Relaxed surfaces of RhGa3O6 (R3)

Miller indices refer to the conventional cell with roughly a = 5.0 Å, c = 13.4 Å. A slab's termination, or an adsorbate's site, needn't be the most stable one. Unless it was free, the lattice is the bulk crystal's, which may come from another functional.

A (0001) slab (9 Ga, 18 O and 3 Rh atoms), relaxed in r2SCAN with the first 10 atoms held:
30
Lattice="5.0386 0 0 -2.5193 4.3635 0 0 0 27.2259" pbc="T T F"
Ga 0 2.909 11.679
O 3.478 0.016 12.507
O 0.795 1.344 12.507
O 3.286 3.003 12.507
Ga 2.519 1.455 13.385
Rh 0 0 13.818
O 1.797 0.136 14.796
O 4.022 1.488 14.796
O 1.738 2.739 14.796
Ga 0 2.909 15.547
Ga 0 0 7.961
O 3.257 0.029 7.976
O 0.916 1.529 7.976
O 3.385 2.806 7.976
Ga 0 2.909 8.916
Rh 2.519 1.455 9.211
O -0.729 1.556 10.255
O 1.536 2.954 10.255
O -0.807 4.217 10.255
Ga 0 0 11.131
Ga 2.519 1.455 16.219
O 0.772 1.499 17.006
O -1.607 2.945 17.006
O 0.835 4.283 17.006
Ga 0 0 18.121
Rh 0 2.909 18.252
O -0.743 1.378 19.308
O 1.697 3.031 19.308
O -0.954 4.318 19.308
Ga 2.519 1.455 19.42
